Relaxed point defects in EuCu4As2 (R-3m)

Each is one defect in a periodic cell, named by the atoms that it adds and removes. Nearby atoms may have rearranged, and its site needn't be the most stable one. Unless it was free, the lattice is the bulk crystal's, which may come from another functional.

One interstitial H atom (As4Cu8Eu2H, net moment 13.5 μB), relaxed in r2SCAN with the lattice free:
15
Lattice="2.0677 -3.5814 0 -0.0002 4.7752 -15.5409 -0.0002 11.938 -15.5409" pbc="T T T"
Cu 0.031 14.343 -26.55
As 0.032 11.956 -21.352
Cu 0.032 9.568 -20.72
Cu 0.032 11.956 -18.879
Cu 0.032 9.568 -17.734
As 0.032 7.18 -17.618
H 0.032 9.568 -16.048
Eu 0.032 4.793 -15.539
As 0.032 9.568 -13.437
Cu 0.032 7.18 -13.042
Cu 0.032 4.793 -12.021
Cu 0.032 7.18 -10.245
As 0.032 4.793 -9.583
Eu 0.032 2.405 -7.709
Cu 0.032 2.405 -4.462
